Relaxed structures: R-3m NaRhO2(0001) on P63mc ZnO(10-10)

2 cells of NaRhO2(0001) on 1 of ZnO(10-10), with [11-20] along [1-210]; the film is strained by +3.9% and −3.5% in the plane and +0.3% along its normal. The learned potential PET-MAD placed the film on the substrate, for up to three pairs of terminations. DFT then relaxed up to 6 Å on each side of the interface, with the rest of the substrate held and the rest of the film rigid, and the same atoms of each slab alone.

The interface (8 Na, 32 O, 8 Rh and 16 Zn atoms), relaxed in r2SCAN+rVV10:
64
Lattice="3.232 0 0 0 5.2019 0 0 0 56" pbc="T T F"
O 1.613 3.217 7.08
Zn 1.609 5.027 7.404
Zn 3.229 2.608 7.882
O 3.225 0.644 8.009
O 3.231 3.235 9.838
Zn 3.231 5.194 9.911
O 1.615 0.644 10.788
Zn 1.615 2.624 10.756
Zn 1.616 0.002 12.642
O 1.616 3.228 12.642
O 0 0.627 13.575
Zn 0 2.603 13.575
Zn 0 0.002 15.441
O 0 3.228 15.441
O 1.616 0.627 16.374
Zn 1.616 2.603 16.374
Zn 1.616 0.002 18.24
O 1.616 3.228 18.24
O 0 0.627 19.173
Zn 0 2.603 19.173
Zn 0 0.002 21.039
O 0 3.228 21.039
O 1.616 0.627 21.972
Zn 1.616 2.603 21.972
Zn 1.613 5.163 23.794
O 1.613 3.19 23.877
O 3.229 0.582 24.718
Zn 3.229 2.546 24.776
Zn 3.227 5.073 26.517
O 3.227 3.096 26.744
O 1.611 0.416 27.507
Zn 1.611 2.303 27.464
Na 3.221 5.015 29.167
O 3.22 1.579 30.512
O 1.604 4.139 30.503
Rh 1.604 0.741 31.496
Rh 3.22 3.323 31.503
O 1.604 2.508 32.528
O 3.22 5.111 32.521
Na 3.22 1.666 34.032
Na 1.603 4.271 34.027
O 1.604 0.828 35.54
O 3.22 3.429 35.54
Rh 1.603 2.599 36.568
Rh 3.219 5.2 36.568
O 3.219 1.768 37.598
O 1.603 4.369 37.598
Na 1.603 0.865 39.102
Na 3.219 3.466 39.102
O 1.604 2.562 40.607
O 3.22 5.163 40.607
Rh 3.219 1.732 41.635
Rh 1.603 4.333 41.635
O 1.603 0.901 42.665
O 3.219 3.502 42.665
Na 3.222 0.049 44.15
Na 1.605 2.653 44.155
O 3.217 1.791 45.64
O 1.602 4.418 45.63
Rh 1.601 0.992 46.686
Rh 3.218 3.577 46.653
O 3.218 0.15 47.718
O 1.602 2.764 47.669
Na 1.606 4.506 49.005

The strained slab of R-3m NaRhO2(0001) alone (8 Na, 16 O and 8 Rh atoms), relaxed in r2SCAN+rVV10:
32
Lattice="3.232 0 0 0 5.2019 0 0 0 33.6" pbc="T T F"
Na 3.214 4.984 6.898
O 3.214 1.55 8.196
O 1.599 4.153 8.166
Rh 1.599 0.732 9.202
Rh 3.214 3.316 9.187
O 1.599 2.508 10.219
O 3.215 5.095 10.223
Na 3.214 1.653 11.731
Na 1.598 4.258 11.73
O 1.598 0.81 13.238
O 3.214 3.411 13.238
Rh 1.597 2.58 14.266
Rh 3.213 5.181 14.266
O 3.214 1.749 15.296
O 1.598 4.35 15.296
Na 1.598 0.846 16.8
Na 3.214 3.447 16.8
O 1.598 2.544 18.305
O 3.214 5.145 18.305
Rh 3.213 1.713 19.333
Rh 1.597 4.314 19.333
O 1.598 0.882 20.363
O 3.214 3.483 20.363
Na 3.216 0.03 21.848
Na 1.599 2.635 21.853
O 3.211 1.773 23.338
O 1.596 4.4 23.328
Rh 1.596 0.973 24.384
Rh 3.212 3.558 24.351
O 3.212 0.131 25.415
O 1.596 2.745 25.367
Na 1.6 4.487 26.703
